Relaxed crystal structures

Tl6TeO12 (R-3), relaxed in r2SCANh:
{"group": "R-3", "cell": {"a": 9.661, "c": 9.474}, "sites": [["Tl", "18f", 0.044, 0.2575, 0.6511], ["Te", "3a", 0, 0, 0], ["O", "18f", 0.0221, 0.2242, 0.3985], ["O", "18f", 0.0368, 0.1824, 0.8885]]}

Ag6O8(SO4) (F-43m), relaxed in r2SCAN:
{"group": "F-43m", "cell": {"a": 9.862}, "sites": [["Ag", "24g", -0.0011, 0.25, 0.25], ["S", "4a", 0, 0, 0], ["O", "16e", 0.0858, 0.0858, 0.0858], ["O", "16e", 0.3571, 0.3571, 0.3571], ["O", "16e", 0.6437, 0.6437, 0.6437]]}

Ag7O8(SO4) (F-43m), relaxed in r2SCAN:
{"group": "F-43m", "cell": {"a": 9.965}, "sites": [["Ag", "24g", -0.0012, 0.25, 0.25], ["Ag", "4b", 0.5, 0.5, 0.5], ["S", "4a", 0, 0, 0], ["O", "16e", 0.0852, 0.0852, 0.0852], ["O", "16e", 0.361, 0.361, 0.361], ["O", "16e", 0.641, 0.641, 0.641]]}

Pb6TeO12 (R3), relaxed in r2SCAN:
{"group": "R3", "cell": {"a": 10.096, "c": 9.707}, "sites": [["Pb", "9b", 0.0459, 0.242, 0.648], ["Pb", "9b", 0.9475, 0.7411, 0.3278], ["Te", "3a", 0, 0, 0.9683], ["O", "9b", 0.0275, 0.2653, 0.4167], ["O", "9b", 0.9718, 0.8015, 0.5862], ["O", "9b", 0.0812, 0.1844, 0.8596], ["O", "9b", 0.9276, 0.8113, 0.0736]]}

Pb6UO12 (R3), relaxed in r2SCAN:
{"group": "R3", "cell": {"a": 10.301, "c": 9.729}, "sites": [["Pb", "9b", 0.0455, 0.2417, 0.648], ["Pb", "9b", 0.9491, 0.7365, 0.3367], ["U", "3a", 0, 0, 0.9785], ["O", "9b", 0.0239, 0.2643, 0.4158], ["O", "9b", 0.9717, 0.804, 0.5901], ["O", "9b", 0.0693, 0.186, 0.8609], ["O", "9b", 0.9319, 0.7902, 0.0757]]}

PbBi6O12 (P1), relaxed in r2SCAN:
{"group": "P1", "cell": {"a": 6.883, "b": 6.715, "c": 6.64, "alpha": 99.62, "beta": 99.58, "gamma": 99.69}, "sites": [["Bi", "1a", 0, 0, 0], ["Pb", "1a", 0.6916, 0.8522, 0.4004], ["Bi", "1a", 0.4111, 0.6936, 0.8507], ["Bi", "1a", 0.8608, 0.4108, 0.6959], ["Bi", "1a", 0.309, 0.1446, 0.5883], ["Bi", "1a", 0.5903, 0.3018, 0.1384], ["Bi", "1a", 0.1439, 0.5924, 0.2948], ["O", "1a", 0.4374, 0.5662, 0.191], ["O", "1a", 0.1889, 0.4321, 0.5601], ["O", "1a", 0.5731, 0.1559, 0.4145], ["O", "1a", 0.5763, 0.4464, 0.7984], ["O", "1a", 0.8153, 0.5796, 0.4197], ["O", "1a", 0.454, 0.8232, 0.5757], ["O", "1a", 0.9065, 0.0227, 0.6829], ["O", "1a", 0.6998, 0.9049, 0.0743], ["O", "1a", 0.0257, 0.6925, 0.9187], ["O", "1a", 0.0812, 0.9751, 0.3104], ["O", "1a", 0.2989, 0.0909, 0.9646], ["O", "1a", 0.9657, 0.308, 0.064]]}

CeBi6O12 (P1), relaxed in r2SCANh:
{"group": "P1", "cell": {"a": 6.832, "b": 6.773, "c": 6.746, "alpha": 99.77, "beta": 98.19, "gamma": 101.83}, "sites": [["Bi", "1a", 0, 0, 0], ["Ce", "1a", 0.7126, 0.8571, 0.4077], ["Bi", "1a", 0.42, 0.699, 0.8505], ["Bi", "1a", 0.8548, 0.424, 0.6978], ["Bi", "1a", 0.2976, 0.1454, 0.5779], ["Bi", "1a", 0.5857, 0.2946, 0.1397], ["Bi", "1a", 0.1559, 0.5776, 0.2938], ["O", "1a", 0.4481, 0.56, 0.198], ["O", "1a", 0.1916, 0.4179, 0.5403], ["O", "1a", 0.5552, 0.1569, 0.4051], ["O", "1a", 0.5685, 0.4466, 0.7912], ["O", "1a", 0.8242, 0.5814, 0.4421], ["O", "1a", 0.474, 0.8193, 0.585], ["O", "1a", 0.9201, 0.0181, 0.6939], ["O", "1a", 0.694, 0.9108, 0.0499], ["O", "1a", 0.0151, 0.6941, 0.9218], ["O", "1a", 0.0503, 0.9772, 0.31], ["O", "1a", 0.3063, 0.081, 0.9759], ["O", "1a", 0.9857, 0.3077, 0.0733]]}

CeBi6O12 (P-1), relaxed in r2SCAN:
{"group": "P-1", "cell": {"a": 6.805, "b": 8.686, "c": 10.44, "alpha": 90.26, "beta": 89.4, "gamma": 105.06}, "sites": [["Bi", "2i", 0.0046, 0.7512, 0.7455], ["Ce", "2i", 0.705, 0.3825, 0.5224], ["Bi", "2i", 0.6982, 0.8843, 0.0382], ["Bi", "2i", 0.4198, 0.5314, 0.8237], ["Bi", "2i", 0.4063, 0.0301, 0.3281], ["Bi", "2i", 0.8574, 0.3116, 0.8888], ["Bi", "2i", 0.8479, 0.8065, 0.3954], ["O", "2i", 0.4472, 0.1398, 0.5603], ["O", "2i", 0.4147, 0.6124, 0.0746], ["O", "2i", 0.2014, 0.2449, 0.8076], ["O", "2i", 0.1806, 0.7294, 0.3201], ["O", "2i", 0.5645, 0.5367, 0.381], ["O", "2i", 0.5496, 0.0514, 0.865], ["O", "2i", 0.9447, 0.6066, 0.5764], ["O", "2i", 0.9089, 0.1076, 0.0918], ["O", "2i", 0.691, 0.2302, 0.3283], ["O", "2i", 0.695, 0.7287, 0.783], ["O", "2i", 0.0297, 0.5599, 0.8605], ["O", "2i", 0.0164, 0.0558, 0.3684]]}

Bi6ThO12 (P1), relaxed in r2SCANh:
{"group": "P1", "cell": {"a": 6.89, "b": 6.825, "c": 6.774, "alpha": 100.06, "beta": 97.43, "gamma": 102.58}, "sites": [["Bi", "1a", 0, 0, 0], ["Th", "1a", 0.71, 0.8566, 0.4043], ["Bi", "1a", 0.4132, 0.6985, 0.8499], ["Bi", "1a", 0.85, 0.4265, 0.6997], ["Bi", "1a", 0.2935, 0.1477, 0.5803], ["Bi", "1a", 0.5814, 0.2912, 0.1389], ["Bi", "1a", 0.1521, 0.5724, 0.3], ["O", "1a", 0.4489, 0.5519, 0.2115], ["O", "1a", 0.1855, 0.4195, 0.5474], ["O", "1a", 0.549, 0.1529, 0.3994], ["O", "1a", 0.5612, 0.4502, 0.7833], ["O", "1a", 0.8291, 0.575, 0.4437], ["O", "1a", 0.4629, 0.8257, 0.5948], ["O", "1a", 0.9263, 0.0194, 0.6985], ["O", "1a", 0.6929, 0.9074, 0.0485], ["O", "1a", 0.0096, 0.6943, 0.921], ["O", "1a", 0.0492, 0.9788, 0.3089], ["O", "1a", 0.3051, 0.0798, 0.9737], ["O", "1a", 0.9868, 0.3046, 0.0806]]}

PbBi6O12 (P-1), relaxed in r2SCAN:
{"group": "P-1", "cell": {"a": 6.817, "b": 8.519, "c": 10.514, "alpha": 90.59, "beta": 91.6, "gamma": 103.85}, "sites": [["Bi", "2i", 0.994, 0.7472, 0.7378], ["Pb", "2i", 0.6753, 0.3763, 0.5275], ["Bi", "2i", 0.6881, 0.8839, 0.0406], ["Bi", "2i", 0.4059, 0.53, 0.8251], ["Bi", "2i", 0.3962, 0.0456, 0.3288], ["Bi", "2i", 0.852, 0.3068, 0.8851], ["Bi", "2i", 0.8578, 0.7902, 0.403], ["O", "2i", 0.4328, 0.1543, 0.537], ["O", "2i", 0.3984, 0.5969, 0.0723], ["O", "2i", 0.2228, 0.2615, 0.8034], ["O", "2i", 0.1923, 0.7384, 0.322], ["O", "2i", 0.578, 0.5358, 0.382], ["O", "2i", 0.5694, 0.0615, 0.8759], ["O", "2i", 0.8936, 0.5981, 0.5711], ["O", "2i", 0.8882, 0.1054, 0.1047], ["O", "2i", 0.7168, 0.239, 0.3494], ["O", "2i", 0.6883, 0.7415, 0.7793], ["O", "2i", 0.027, 0.5565, 0.8511], ["O", "2i", 0.0502, 0.0558, 0.3697]]}

PbBi6O12 (P-1), relaxed in r2SCAN:
{"group": "P-1", "cell": {"a": 6.921, "b": 8.408, "c": 10.627, "alpha": 91.58, "beta": 92.25, "gamma": 100.52}, "sites": [["Bi", "2i", 0.9805, 0.7439, 0.7336], ["Bi", "2i", 0.6663, 0.3766, 0.5287], ["Bi", "2i", 0.6925, 0.8907, 0.0386], ["Bi", "2i", 0.395, 0.5309, 0.8365], ["Bi", "2i", 0.3965, 0.0465, 0.3245], ["Bi", "2i", 0.8516, 0.3104, 0.8853], ["Pb", "2i", 0.8627, 0.7899, 0.4015], ["O", "2i", 0.4469, 0.1702, 0.5185], ["O", "2i", 0.3691, 0.5649, 0.0608], ["O", "2i", 0.2507, 0.282, 0.8157], ["O", "2i", 0.2222, 0.7372, 0.3159], ["O", "2i", 0.5585, 0.5194, 0.3815], ["O", "2i", 0.583, 0.0802, 0.8906], ["O", "2i", 0.8733, 0.5846, 0.5703], ["O", "2i", 0.8682, 0.1048, 0.1218], ["O", "2i", 0.7544, 0.2458, 0.3695], ["O", "2i", 0.6903, 0.7528, 0.7874], ["O", "2i", 0.0291, 0.5534, 0.8446], ["O", "2i", 0.0889, 0.0577, 0.3677]]}

PbBi6O12 (P-1), relaxed in r2SCAN:
{"group": "P-1", "cell": {"a": 6.747, "b": 8.654, "c": 10.545, "alpha": 89.9, "beta": 89.78, "gamma": 104.43}, "sites": [["Bi", "2i", 0.0107, 0.7663, 0.7343], ["Bi", "2i", 0.6898, 0.3727, 0.5203], ["Bi", "2i", 0.6878, 0.8862, 0.0379], ["Bi", "2i", 0.4101, 0.5312, 0.8228], ["Bi", "2i", 0.3812, 0.0391, 0.3298], ["Bi", "2i", 0.8597, 0.3112, 0.884], ["Pb", "2i", 0.8501, 0.7822, 0.3889], ["O", "2i", 0.4126, 0.1531, 0.5356], ["O", "2i", 0.4044, 0.6025, 0.0811], ["O", "2i", 0.214, 0.2602, 0.8094], ["O", "2i", 0.1545, 0.7421, 0.3181], ["O", "2i", 0.5801, 0.5446, 0.3735], ["O", "2i", 0.5765, 0.0615, 0.8757], ["O", "2i", 0.931, 0.6535, 0.5501], ["O", "2i", 0.8959, 0.101, 0.101], ["O", "2i", 0.692, 0.2234, 0.3313], ["O", "2i", 0.6964, 0.7496, 0.7696], ["O", "2i", 0.0233, 0.5583, 0.8296], ["O", "2i", 0.0262, 0.0265, 0.3642]]}

PbBi6O12 (P-1), relaxed in r2SCAN:
{"group": "P-1", "cell": {"a": 6.727, "b": 8.774, "c": 10.307, "alpha": 90.8, "beta": 89.48, "gamma": 105.17}, "sites": [["Bi", "2i", -0.0219, 0.7517, 0.7469], ["Bi", "2i", 0.6962, 0.3801, 0.5193], ["Bi", "2i", 0.7104, 0.8848, 0.0334], ["Bi", "2i", 0.4018, 0.5227, 0.8285], ["Pb", "2i", 0.4133, 0.0254, 0.3354], ["Bi", "2i", 0.8436, 0.3051, 0.8852], ["Bi", "2i", 0.8608, 0.8016, 0.3988], ["O", "2i", 0.4305, 0.1228, 0.5375], ["O", "2i", 0.4374, 0.622, 0.0711], ["O", "2i", 0.1744, 0.2379, 0.8153], ["O", "2i", 0.1974, 0.7536, 0.3247], ["O", "2i", 0.5655, 0.5662, 0.3693], ["O", "2i", 0.5543, 0.051, 0.8569], ["O", "2i", 0.9153, 0.6199, 0.5732], ["O", "2i", 0.942, 0.1091, 0.0861], ["O", "2i", 0.7113, 0.2013, 0.3211], ["O", "2i", 0.6682, 0.728, 0.7966], ["O", "2i", 0.0042, 0.5535, 0.8498], ["O", "2i", 0.091, 0.0531, 0.3617]]}
